Relaxed surfaces of Hf2MoIn (Fm-3m)

Miller indices refer to the conventional cell with roughly a = 6.8 Å. A slab's termination, or an adsorbate's site, needn't be the most stable one. Unless it was free, the lattice is the bulk crystal's, which may come from another functional.

A (110) slab (14 Hf, 7 In and 7 Mo atoms), relaxed in r2SCAN+rVV10:
28
Lattice="4.7952 0 0 0 6.7814 0 0 0 29.3855" pbc="T T F"
In 0 3.391 7.269
Hf 2.398 1.623 7.558
Hf 2.398 5.158 7.558
Mo 0 0 7.666
Hf 0 1.695 9.834
Hf 0 5.087 9.834
Mo 2.398 3.391 9.872
In 2.398 0 9.994
Mo 0 0 12.308
Hf 2.398 1.708 12.314
In 0 3.391 12.251
Hf 2.398 5.073 12.314
In 2.398 0 14.693
Hf 0 1.706 14.693
Mo 2.398 3.391 14.693
Hf 0 5.076 14.693
Mo 0 0 17.077
Hf 2.398 1.708 17.071
In 0 3.391 17.134
Hf 2.398 5.073 17.071
In 2.398 0 19.391
Mo 2.398 3.391 19.513
Hf 0 1.695 19.552
Hf 0 5.087 19.552
Mo 0 0 21.719
Hf 2.398 1.623 21.828
Hf 2.398 5.158 21.828
In 0 3.391 22.116

A (310) slab (20 Hf, 10 In and 10 Mo atoms), relaxed in r2SCAN+rVV10:
40
Lattice="6.7814 0 0 0 10.7223 0 0 0 24.6501" pbc="T T F"
In 0 1.21 7.406
Hf 1.685 6.426 7.7
Hf 5.096 6.426 7.7
Mo 3.391 1.029 7.826
In 3.391 4.096 8.091
Hf 1.728 9.726 8.501
Hf 5.054 9.726 8.501
Mo 0 4.49 8.593
Hf 1.71 2.166 9.62
Hf 5.072 2.166 9.62
Mo 3.391 7.506 9.613
In 0 7.595 9.736
Hf 1.74 5.324 10.624
Hf 5.042 5.324 10.624
In 3.391 0.012 10.693
Mo 0 10.693 10.723
Mo 3.391 3.199 11.828
In 0 3.252 11.821
Hf 1.718 8.588 11.824
Hf 5.064 8.588 11.824
Hf 1.673 1.062 12.826
Hf 5.109 1.062 12.826
In 3.391 6.398 12.829
Mo 0 6.451 12.822
Mo 3.391 9.68 13.927
Hf 1.651 4.326 14.026
Hf 5.13 4.326 14.026
In 0 9.638 13.957
In 3.391 2.055 14.914
Mo 0 2.144 15.037
Hf 1.681 7.484 15.03
Hf 5.1 7.484 15.03
Mo 3.391 5.16 16.057
Hf 1.663 10.646 16.149
Hf 5.118 10.646 16.149
In 0 5.554 16.559
Mo 0 8.621 16.824
Hf 1.705 3.224 16.95
Hf 5.076 3.224 16.95
In 3.391 8.44 17.244

A (211) slab (16 Hf, 8 In and 8 Mo atoms), relaxed in r2SCAN+rVV10:
32
Lattice="4.7952 0 0 0 11.7457 0 0 0 24.6897" pbc="T T F"
In 2.398 6.003 7.439
Hf 2.398 8.975 7.592
Mo 2.398 11.596 7.816
Hf 2.398 3.148 7.858
In 0 1.682 8.356
Hf 0 4.88 8.881
Mo 0 7.835 8.923
Hf 0 10.614 8.937
Hf 2.398 1.021 10.183
Mo 2.398 4.017 10.347
Hf 2.398 6.928 10.266
In 2.398 9.854 10.37
Hf 0 2.85 11.452
Hf 0 8.755 11.629
In 0 5.809 11.703
Mo 0 11.713 11.675
In 2.398 2.022 12.986
Mo 2.398 7.863 13.015
Hf 2.398 10.821 13.061
Hf 2.398 4.98 13.237
Mo 0 3.813 14.343
In 0 9.722 14.319
Hf 0 0.903 14.424
Hf 0 6.81 14.506
Hf 2.398 2.95 15.809
Hf 2.398 8.963 15.753
Mo 2.398 11.741 15.767
In 2.398 6.149 16.334
Hf 0 4.682 16.832
Mo 0 7.981 16.874
Hf 0 10.601 17.098
In 0 1.827 17.251

A (531) slab (36 Hf, 18 In and 18 Mo atoms), relaxed in r2SCAN+rVV10:
72
Lattice="8.3055 0 0 2.7685 16.3786 0 0 0 25.3164" pbc="T T F"
Mo 0.217 0.157 7.925
Hf 2.74 0.889 7.938
In 6.855 10.098 7.927
In 5.589 1.804 7.958
Hf 4.093 9.156 8.003
Hf 8.361 2.731 8.457
Hf 9.646 11.024 8.504
Mo 4.06 11.681 8.684
In 9.719 13.962 8.695
Mo 2.803 3.673 8.844
Hf 5.449 4.631 8.943
In 8.316 5.644 9.008
Hf 6.947 12.878 9.01
Hf 2.835 6.495 9.544
Hf 4.228 14.717 9.516
Mo 5.469 7.506 9.777
Mo 6.934 15.644 9.813
Hf 8.24 8.428 9.994
Hf 6.983 0.226 10.08
In 1.4 1.121 10.499
In 2.673 9.33 10.496
Hf 4.188 2.054 10.619
Hf 5.461 10.275 10.602
Mo 8.248 11.224 10.917
Mo 6.913 3.068 10.958
Hf 2.751 12.215 11.114
Hf 1.398 3.992 11.183
In 4.182 4.806 11.608
In 5.566 13.043 11.634
Hf 8.368 14.06 11.608
Hf 6.899 5.886 11.68
Mo 1.359 6.827 12.013
Mo 2.831 14.986 12.108
Hf 4.154 7.669 12.327
Hf 5.635 15.863 12.353
In 6.867 8.675 12.627
In 5.591 0.45 12.689
Hf 8.305 1.457 12.989
Hf 9.592 9.641 12.963
Mo 4.09 10.517 13.209
Mo 2.794 2.298 13.303
Hf 5.559 3.239 13.636
In 8.276 4.319 13.709
Hf 6.859 11.444 13.708
In 9.661 12.46 13.683
Hf 2.755 5.133 14.133
Hf 4.171 13.288 14.202
Mo 5.545 6.058 14.358
Mo 6.979 14.28 14.399
Hf 8.271 7.071 14.697
Hf 9.765 15.229 14.715
In 2.753 8.004 14.818
In 4.248 16.174 14.82
Hf 5.475 8.899 15.236
Hf 4.218 0.697 15.322
Mo 6.99 1.619 15.539
Mo 8.292 9.859 15.503
Hf 1.317 2.63 15.773
Hf 2.693 10.786 15.801
In 4.143 3.481 16.309
Hf 8.28 12.626 16.306
Hf 7.009 4.494 16.374
Mo 1.349 5.452 16.472
In 5.508 11.542 16.621
Mo 2.861 13.823 16.632
Hf 5.581 14.48 16.813
Hf 4.097 6.394 16.86
Hf 2.828 16.348 17.314
In 6.869 7.321 17.358
Hf 1.413 8.236 17.378
Mo 3.936 8.969 17.391
In 8.372 15.405 17.389

A (210) slab (28 Hf, 14 In and 14 Mo atoms), relaxed in r2SCAN+rVV10:
56
Lattice="6.7814 0 0 0 15.1636 0 0 0 25.6145" pbc="T T F"
In 3.391 0.12 7.437
Mo 0 15.034 7.884
Hf 1.673 12.993 8.327
Hf 5.109 12.993 8.327
In 0 2.884 8.448
Hf 1.689 5.267 8.425
Hf 5.092 5.267 8.425
In 3.391 10.572 8.828
Mo 3.391 3.264 9.063
Mo 0 10.67 9.128
Hf 1.693 0.805 9.778
Hf 5.088 0.805 9.778
Hf 1.633 8.381 9.753
Hf 5.148 8.381 9.753
Mo 0 6.103 10.495
In 3.391 6.113 10.606
Mo 3.391 13.647 10.554
In 0 13.725 10.61
Hf 1.645 3.773 11.176
Hf 5.137 3.773 11.176
Hf 1.671 11.352 11.21
Hf 5.111 11.352 11.21
Mo 3.391 9.049 12.006
Mo 0 1.507 12.096
In 3.391 1.581 12.137
In 0 9.129 12.113
Hf 1.677 6.824 12.807
Hf 5.104 6.824 12.807
Hf 1.743 14.405 12.807
Hf 5.038 14.405 12.807
In 0 4.519 13.501
Mo 0 12.14 13.519
In 3.391 12.066 13.477
Mo 3.391 4.598 13.609
Hf 1.671 2.296 14.405
Hf 5.111 2.296 14.405
Hf 1.645 9.874 14.439
Hf 5.137 9.874 14.439
In 3.391 7.535 15.008
In 0 15.086 15.005
Mo 3.391 0 15.061
Mo 0 7.545 15.12
Hf 1.693 12.843 15.837
Hf 5.088 12.843 15.837
Hf 1.633 5.266 15.861
Hf 5.148 5.266 15.861
Mo 0 2.977 16.487
Mo 3.391 10.383 16.552
In 3.391 3.076 16.787
Hf 1.689 8.38 17.189
Hf 5.092 8.38 17.189
In 0 10.764 17.167
Hf 1.673 0.654 17.287
Hf 5.109 0.654 17.287
Mo 0 13.777 17.731
In 3.391 13.528 18.177

A (331) slab (28 Hf, 14 In and 14 Mo atoms), relaxed in r2SCAN+rVV10:
56
Lattice="9.5903 0 0 2.3976 10.4508 0 0 0 25.8903" pbc="T T F"
In 4.796 3.198 7.552
Hf 2.292 1.671 8.046
Hf 7.332 1.707 8.049
Mo 9.568 0.073 8.514
Mo 4.765 0.153 8.483
Hf 4.794 8.953 8.708
Hf 9.587 8.955 8.709
In 2.378 7.134 8.78
In 7.205 7.183 8.796
Hf 9.578 5.449 9.409
Hf 4.803 5.544 9.427
Mo 2.425 3.863 9.886
Mo 7.17 3.859 9.902
Hf 9.594 2.302 10.198
Hf 4.796 2.245 10.287
In 2.396 0.612 10.739
In 7.201 0.617 10.734
Hf 2.396 9.34 10.929
Hf 7.194 9.348 10.958
Mo 4.798 7.682 11.342
Mo 9.588 7.659 11.326
Hf 2.396 6.033 11.64
Hf 7.198 6.047 11.656
In 4.802 4.475 12.25
In 9.589 4.464 12.217
Hf 2.401 2.825 12.573
Hf 7.194 2.821 12.58
Mo 9.591 1.107 12.93
Mo 4.795 1.094 12.961
Hf 4.792 9.826 13.317
Hf 9.589 9.83 13.31
In 2.391 8.176 13.641
In 7.194 8.187 13.673
Hf 4.797 6.618 14.25
Hf 9.585 6.604 14.234
Mo 2.395 4.969 14.548
Mo 7.195 4.992 14.565
Hf 9.589 3.303 14.932
Hf 4.797 3.311 14.962
In 2.399 1.588 15.151
In 7.184 1.583 15.157
Hf 2.397 10.406 15.603
Hf 7.189 10.349 15.692
Mo 4.768 8.788 16.004
Mo 9.613 8.792 15.988
Hf 2.39 7.107 16.463
Hf 7.205 7.202 16.481
In 4.815 5.517 17.11
In 9.578 5.468 17.094
Hf 2.399 3.698 17.182
Hf 7.196 3.696 17.182
Mo 9.621 2.047 17.407
Mo 4.818 2.127 17.376
Hf 2.503 0.529 17.844
Hf 7.053 0.493 17.841
In 2.396 9.453 18.338

A (531) slab (36 Hf, 18 In and 18 Mo atoms), relaxed in r2SCAN+rVV10:
72
Lattice="8.3055 0 0 2.7685 16.3786 0 0 0 25.3164" pbc="T T F"
In 2.419 10.669 7.553
Hf 3.768 3.561 8.137
Hf 5.151 11.707 8.122
Mo 6.952 4.529 8.322
Hf 1.183 5.452 8.406
In 4.004 6.447 8.408
Mo 8.33 12.597 8.372
Hf 2.587 13.502 8.497
In 5.448 14.6 8.455
Hf 6.874 7.114 8.979
Hf 8.327 15.273 9.014
In 5.841 1.767 9.065
Mo 2.791 16.277 9.248
Mo 9.63 8.155 9.31
In 7.041 9.944 9.404
Hf 2.841 0.932 9.59
Hf 4.083 9.16 9.564
Hf 8.398 2.782 9.97
Hf 9.611 10.983 10.225
Mo 2.686 3.777 10.427
Hf 5.501 4.573 10.5
Mo 4.039 11.946 10.502
Hf 6.877 12.793 10.607
In 8.238 5.535 11.021
Hf 2.699 6.626 11.19
In 9.607 13.756 11.161
Hf 4.098 14.793 11.176
Mo 5.52 7.455 11.481
Mo 6.919 15.646 11.483
Hf 6.943 0.281 11.588
Hf 8.282 8.419 11.726
Hf 4.268 2.065 12.135
In 1.416 1.216 12.166
In 2.751 9.386 12.234
Hf 5.577 10.239 12.237
Mo 6.98 3.044 12.569
Mo 8.247 11.229 12.747
Hf 1.344 4.033 13.079
In 4.171 4.887 13.082
Hf 2.654 12.208 13.181
In 5.505 13.056 13.151
Hf 6.945 5.854 13.59
Hf 8.284 13.991 13.728
Mo 1.401 6.818 13.835
Mo 2.77 15.005 13.833
Hf 4.222 7.647 14.126
Hf 5.591 15.858 14.14
In 5.62 0.516 14.155
In 6.988 8.738 14.295
Hf 8.35 1.48 14.709
Mo 2.882 2.326 14.814
Hf 9.725 9.699 14.816
Mo 4.236 10.496 14.889
Hf 5.616 3.29 15.091
Hf 6.829 11.491 15.347
Hf 4.08 13.341 15.726
Hf 2.838 5.113 15.752
In 8.186 4.329 15.912
Mo 5.597 6.118 16.006
Mo 6.899 14.374 16.068
Hf 8.353 7.158 16.338
In 9.385 12.506 16.251
Hf 9.669 15.378 16.303
Hf 4.335 0.77 16.819
Mo 6.896 1.675 16.944
In 2.917 7.826 16.908
Hf 5.739 8.82 16.91
In 4.241 16.051 16.861
Mo 8.275 9.743 16.995
Hf 1.77 2.566 17.194
Hf 3.153 10.712 17.179
In 4.502 3.604 17.763
